Relaxed structures from a DFT study of these cases:
- H2O adsorbed on a full inhibitor layer of hexafluoroacetylacetone (enol) (bound by Hhfac → C5HO2F6* + ½ H2; 2.0 per nm²) on bare W(110)
- the reaction C5HF6O2* + H2O → Hhfac + OH* at a full inhibitor layer of hexafluoroacetylacetone (enol) (bound by Hhfac → C5HO2F6* + ½ H2; 2.0 per nm²) on bare W(110)

They can include metastable forms and reference structures, such as a clean host or a free molecule. Learned potentials proposed many of the starting structures, and made any amorphous part.

A slab (C15F18H5O7W84), relaxed in r2SCAN+rVV10 with the first 42 atoms held:
129
Lattice="12.9382 0 0 -5.9863 11.47 0 0 0 27.5" pbc="T T F"
W 3.862 0.273 6
W 11.586 0.819 6
W 6.373 1.365 6
W 1.159 1.912 6
W 8.883 2.458 6
W 3.669 3.004 6
W -1.545 3.55 6
W 6.179 4.096 6
W 0.965 4.643 6
W 8.69 5.189 6
W 3.476 5.735 6
W -1.738 6.281 6
W 5.986 6.827 6
W 0.772 7.374 6
W 8.497 7.92 6
W 3.283 8.466 6
W -1.931 9.012 6
W 5.793 9.558 6
W 0.579 10.104 6
W -4.635 10.651 6
W 3.09 11.197 6
W 0 0 8.235
W 7.724 0.546 8.235
W 2.51 1.092 8.235
W 10.235 1.639 8.235
W 5.021 2.185 8.235
W -0.193 2.731 8.235
W 7.531 3.277 8.235
W 2.317 3.823 8.235
W 10.042 4.37 8.235
W 4.828 4.916 8.235
W -0.386 5.462 8.235
W 7.338 6.008 8.235
W 2.124 6.554 8.235
W -3.09 7.101 8.235
W 4.635 7.647 8.235
W -0.579 8.193 8.235
W 7.145 8.739 8.235
W 1.931 9.285 8.235
W -3.283 9.832 8.235
W 4.441 10.378 8.235
W -0.772 10.924 8.235
W 11.586 0.825 10.436
W 6.176 4.103 10.442
W 8.667 5.195 10.445
W 0.757 7.381 10.446
W 5.769 9.571 10.434
W 0.578 10.111 10.438
W 3.857 0.273 10.479
W 6.376 1.373 10.487
W 1.159 1.905 10.495
W 8.889 2.462 10.522
W 3.664 3.004 10.482
W -1.549 3.533 10.513
W 0.967 4.627 10.491
W 3.472 5.733 10.511
W -1.737 6.258 10.455
W 5.99 6.815 10.454
W 8.518 7.932 10.47
W 3.275 8.44 10.503
W -1.919 9.022 10.464
W -4.624 10.649 10.504
W 3.074 11.191 10.492
W -0.564 8.188 12.529
W 7.741 0.502 12.642
W 4.991 2.168 12.606
W 7.334 5.996 12.589
W 7.109 8.71 12.617
W 4.499 10.375 12.594
W 2.564 1.085 12.683
W 10.298 1.506 12.742
W -0.202 2.757 12.678
W 7.491 3.324 12.732
W 2.263 3.767 12.703
W 10.003 4.485 12.665
W 4.834 4.88 12.651
W -0.389 5.498 12.681
W 2.014 6.523 12.696
W -3.117 7.1 12.659
W 4.75 7.621 12.706
W -3.167 9.827 12.694
W -0.718 10.929 12.697
W 6.931 11.422 12.684
W 1.916 9.258 12.754
O 8.761 1.375 14.232
O 4.311 6.296 14.248
O 4.237 9.049 14.202
O 11.258 2.582 14.279
O -3.594 8.493 14.302
O -3.596 11.259 14.324
C 10.551 3.75 14.643
C 7.97 8.581 14.62
C -4.99 11.238 14.646
C 8.169 2.584 14.685
C 9.097 3.722 14.714
C 2.959 6.358 14.659
C 2.305 7.671 14.725
C 2.903 9.02 14.706
C 7.334 9.896 14.664
O -0.96 10.718 14.912
F 2.496 4.064 15.149
F -0.5 5.142 15.066
F 7.474 6.283 15.095
H 6.39 9.875 15.2
H -1.818 11.07 15.213
H 8.708 4.561 15.276
H 1.392 7.631 15.313
H -0.253 11.104 15.447
C 7.548 7.572 15.648
C -1.645 4.564 15.652
C 2.71 5.33 15.725
F 6.43 1.439 15.844
F 1.167 1.836 15.798
C 0.759 0.559 15.907
C 7.411 2.378 15.965
C 2.847 9.759 16.015
F 3.548 10.895 15.991
F -2.352 5.585 16.126
F 12.4 0.567 16.239
F 6.342 7.806 16.152
F 1.565 10.059 16.344
F 6.815 3.512 16.354
F 3.758 5.158 16.528
F 1.642 5.577 16.47
F -1.171 3.856 16.672
F 8.419 7.454 16.651
F 1.442 0.031 16.951
F 8.199 1.962 16.971
F 3.336 9.017 17.032

A slab (C15F18H5O7W84), relaxed in r2SCAN+rVV10 with the first 42 atoms held:
129
Lattice="12.9382 0 0 -5.9863 11.47 0 0 0 27.5" pbc="T T F"
W 3.862 0.273 6
W 11.586 0.819 6
W 6.373 1.365 6
W 1.159 1.912 6
W 8.883 2.458 6
W 3.669 3.004 6
W -1.545 3.55 6
W 6.179 4.096 6
W 0.965 4.643 6
W 8.69 5.189 6
W 3.476 5.735 6
W -1.738 6.281 6
W 5.986 6.827 6
W 0.772 7.374 6
W 8.497 7.92 6
W 3.283 8.466 6
W -1.931 9.012 6
W 5.793 9.558 6
W 0.579 10.104 6
W -4.635 10.651 6
W 3.09 11.197 6
W 0 0 8.235
W 7.724 0.546 8.235
W 2.51 1.092 8.235
W 10.235 1.639 8.235
W 5.021 2.185 8.235
W -0.193 2.731 8.235
W 7.531 3.277 8.235
W 2.317 3.823 8.235
W 10.042 4.37 8.235
W 4.828 4.916 8.235
W -0.386 5.462 8.235
W 7.338 6.008 8.235
W 2.124 6.554 8.235
W -3.09 7.101 8.235
W 4.635 7.647 8.235
W -0.579 8.193 8.235
W 7.145 8.739 8.235
W 1.931 9.285 8.235
W -3.283 9.832 8.235
W 4.441 10.378 8.235
W -0.772 10.924 8.235
W 11.586 0.821 10.439
W 6.177 4.103 10.441
W 8.668 5.193 10.44
W 5.767 9.571 10.435
W 0.566 10.1 10.446
W 3.853 0.271 10.47
W 6.386 1.39 10.472
W 1.161 1.905 10.496
W 8.892 2.461 10.523
W 3.666 3.006 10.48
W -1.547 3.536 10.51
W 0.97 4.629 10.488
W 3.477 5.731 10.506
W -1.727 6.271 10.47
W 5.989 6.816 10.454
W 0.755 7.38 10.456
W 8.515 7.933 10.466
W 3.273 8.441 10.505
W -1.923 9.006 10.462
W -4.625 10.647 10.502
W 3.073 11.192 10.493
W 5.002 2.161 12.609
W 4.844 4.874 12.649
W 7.335 5.993 12.59
W -3.134 7.096 12.634
W 7.121 8.707 12.615
W 4.497 10.366 12.606
W -0.719 10.933 12.57
W 7.739 0.504 12.652
W 2.568 1.08 12.684
W 10.302 1.507 12.735
W -0.196 2.75 12.678
W 7.499 3.324 12.732
W 2.27 3.769 12.702
W 10 4.487 12.666
W -0.378 5.49 12.669
W 2.032 6.509 12.681
W 4.752 7.622 12.705
W -0.587 8.215 12.653
W -3.152 9.842 12.719
W 6.929 11.418 12.686
W 1.903 9.274 12.75
O 8.776 1.369 14.225
O 4.325 6.281 14.239
O 4.256 9.046 14.227
O 11.251 2.601 14.267
O -3.539 8.484 14.344
O -3.622 11.263 14.309
C 10.539 3.762 14.643
C 8.007 8.57 14.621
C -5.005 11.227 14.647
C 8.171 2.569 14.682
C 9.084 3.715 14.724
C 2.977 6.341 14.655
C 2.32 7.644 14.711
C 2.907 8.999 14.69
C 7.347 9.875 14.668
F -0.513 5.163 15.043
O -0.805 8.232 14.965
F 2.498 4.044 15.12
F 7.476 6.27 15.077
H -1.76 8.308 15.158
H 6.402 9.834 15.2
H 8.685 4.546 15.292
H 1.406 7.587 15.293
H -0.395 9.03 15.33
C -1.651 4.583 15.642
C 7.571 7.555 15.64
C 2.718 5.307 15.71
F 6.489 1.328 15.798
F 1.13 1.828 15.795
C 0.729 0.549 15.905
C 7.375 2.33 15.938
C 2.792 9.717 16.007
F 3.399 10.902 16.009
F -2.36 5.607 16.114
F 12.36 0.553 16.212
F 6.372 7.796 16.154
F 6.695 3.439 16.278
F 1.484 9.908 16.324
F 1.645 5.551 16.45
F 3.76 5.12 16.514
F 8.448 7.416 16.637
F -1.166 3.887 16.664
F 1.39 0.027 16.961
F 8.165 2.007 16.981
F 3.328 8.998 17.017

A slab (C10F12H3O5W84), relaxed in r2SCAN+rVV10 with the first 42 atoms held:
114
Lattice="12.9382 0 0 -5.9863 11.47 0 0 0 27.5" pbc="T T F"
W 3.862 0.273 6
W 11.586 0.819 6
W 6.373 1.365 6
W 1.159 1.912 6
W 8.883 2.458 6
W 3.669 3.004 6
W -1.545 3.55 6
W 6.179 4.096 6
W 0.965 4.643 6
W 8.69 5.189 6
W 3.476 5.735 6
W -1.738 6.281 6
W 5.986 6.827 6
W 0.772 7.374 6
W 8.497 7.92 6
W 3.283 8.466 6
W -1.931 9.012 6
W 5.793 9.558 6
W 0.579 10.104 6
W -4.635 10.651 6
W 3.09 11.197 6
W 0 0 8.235
W 7.724 0.546 8.235
W 2.51 1.092 8.235
W 10.235 1.639 8.235
W 5.021 2.185 8.235
W -0.193 2.731 8.235
W 7.531 3.277 8.235
W 2.317 3.823 8.235
W 10.042 4.37 8.235
W 4.828 4.916 8.235
W -0.386 5.462 8.235
W 7.338 6.008 8.235
W 2.124 6.554 8.235
W -3.09 7.101 8.235
W 4.635 7.647 8.235
W -0.579 8.193 8.235
W 7.145 8.739 8.235
W 1.931 9.285 8.235
W -3.283 9.832 8.235
W 4.441 10.378 8.235
W -0.772 10.924 8.235
W 6.176 4.098 10.431
W 8.665 5.185 10.435
W 0.751 7.387 10.446
W 8.506 7.931 10.45
W 0.572 10.103 10.436
W 3.867 0.282 10.491
W 11.595 0.816 10.458
W 6.378 1.38 10.494
W 1.164 1.919 10.468
W 8.893 2.45 10.523
W 3.666 3.008 10.495
W -1.552 3.53 10.51
W 0.963 4.635 10.493
W 3.476 5.741 10.51
W -1.739 6.266 10.463
W 5.985 6.814 10.453
W 3.276 8.445 10.526
W -1.926 9.026 10.469
W 5.782 9.55 10.464
W -4.624 10.662 10.46
W 3.078 11.182 10.505
W 7.355 6.019 12.544
W 5.031 2.248 12.627
W -3.089 7.101 12.621
W -0.615 8.218 12.582
W 7.202 8.724 12.596
W -3.295 9.785 12.626
W -5.953 11.425 12.586
W 7.741 0.491 12.658
W 2.466 1.077 12.668
W 10.297 1.507 12.739
W -0.182 2.725 12.679
W 7.505 3.323 12.73
W 2.265 3.805 12.687
W 9.992 4.467 12.668
W 4.824 4.877 12.656
W -0.39 5.488 12.687
W 2.005 6.531 12.696
W 4.783 7.62 12.724
W 4.534 10.34 12.654
W -0.742 10.902 12.661
W 1.883 9.287 12.762
O 4.228 0.859 14.029
O 8.777 1.33 14.253
O 11.244 2.592 14.277
O 4.318 6.283 14.252
O 4.291 9.025 14.255
C 10.524 3.754 14.644
C 8.163 2.535 14.68
C 9.062 3.696 14.717
C 2.965 6.356 14.653
C 2.317 7.673 14.705
C 2.937 9.016 14.691
H 4.341 0.928 14.987
F -0.536 5.149 15.08
F 2.47 4.066 15.171
H 8.651 4.529 15.278
H 1.406 7.644 15.297
C -1.681 4.57 15.659
C 2.698 5.34 15.728
F 6.468 1.293 15.787
C 7.36 2.306 15.931
C 2.832 9.734 16.014
F 3.503 10.888 16.025
F -2.396 5.587 16.129
F 6.666 3.406 16.266
F 1.546 9.985 16.324
F 3.738 5.166 16.54
F 1.627 5.607 16.463
F -1.211 3.864 16.684
F 8.132 1.979 16.982
F 3.336 8.979 17.018

A slab (C10F12H3O5W84), relaxed in r2SCAN+rVV10 with the first 42 atoms held:
114
Lattice="12.9382 0 0 -5.9863 11.47 0 0 0 27.5" pbc="T T F"
W 3.862 0.273 6
W 11.586 0.819 6
W 6.373 1.366 6
W 1.159 1.912 6
W 8.883 2.458 6
W 3.669 3.004 6
W -1.545 3.55 6
W 6.18 4.096 6
W 0.966 4.643 6
W 8.69 5.189 6
W 3.476 5.735 6
W -1.738 6.281 6
W 5.986 6.827 6
W 0.772 7.374 6
W 8.497 7.92 6
W 3.283 8.466 6
W -1.931 9.012 6
W 5.793 9.558 6
W 0.579 10.104 6
W -4.635 10.651 6
W 3.09 11.197 6
W 0 0 8.235
W 7.724 0.546 8.235
W 2.51 1.092 8.235
W 10.235 1.639 8.235
W 5.021 2.185 8.235
W -0.193 2.731 8.235
W 7.531 3.277 8.235
W 2.317 3.823 8.235
W 10.042 4.37 8.235
W 4.828 4.916 8.235
W -0.386 5.462 8.235
W 7.338 6.008 8.235
W 2.124 6.554 8.235
W -3.09 7.1 8.235
W 4.635 7.647 8.235
W -0.579 8.193 8.235
W 7.145 8.739 8.235
W 1.931 9.285 8.235
W -3.283 9.832 8.235
W 4.442 10.378 8.235
W -0.772 10.924 8.235
W 6.175 4.098 10.43
W 8.665 5.185 10.435
W 0.751 7.387 10.446
W 8.506 7.931 10.449
W 0.571 10.103 10.436
W 3.867 0.282 10.491
W 11.595 0.816 10.458
W 6.378 1.38 10.494
W 1.164 1.919 10.468
W 8.893 2.451 10.522
W 3.666 3.008 10.495
W -1.553 3.529 10.51
W 0.963 4.634 10.493
W 3.476 5.741 10.509
W -1.738 6.266 10.463
W 5.986 6.815 10.453
W 3.276 8.445 10.526
W -1.926 9.027 10.469
W 5.782 9.55 10.464
W -4.625 10.662 10.46
W 3.078 11.182 10.504
W 7.355 6.02 12.543
W 5.03 2.248 12.626
W -3.087 7.101 12.62
W -0.614 8.22 12.582
W 7.202 8.724 12.594
W -3.296 9.785 12.626
W -5.954 11.425 12.587
W 7.741 0.492 12.657
W 2.463 1.077 12.668
W 10.297 1.506 12.738
W -0.182 2.725 12.681
W 7.504 3.324 12.728
W 2.264 3.806 12.684
W 9.992 4.467 12.667
W 4.823 4.877 12.656
W -0.388 5.488 12.687
W 2.005 6.533 12.698
W 4.784 7.62 12.722
W 4.536 10.339 12.655
W -0.742 10.901 12.66
W 1.885 9.286 12.76
O 4.227 0.859 14.028
O 8.774 1.328 14.253
O 11.242 2.591 14.277
O 4.319 6.285 14.252
O 4.307 9.024 14.257
C 10.522 3.753 14.645
C 8.161 2.534 14.678
C 9.06 3.694 14.717
C 2.966 6.363 14.654
C 2.322 7.684 14.704
C 2.951 9.023 14.685
H 4.341 0.93 14.986
F -0.538 5.146 15.084
F 2.482 4.077 15.188
H 8.649 4.527 15.277
H 1.413 7.66 15.298
C -1.684 4.569 15.66
C 2.698 5.354 15.735
F 6.453 1.304 15.781
C 7.356 2.306 15.929
C 2.849 9.751 16.004
F 3.55 10.888 16.013
F -2.399 5.586 16.129
F 6.673 3.412 16.27
F 1.568 10.035 16.302
F 1.622 5.624 16.463
F 3.736 5.195 16.555
F -1.217 3.862 16.687
F 8.125 1.966 16.978
F 3.326 8.99 17.018
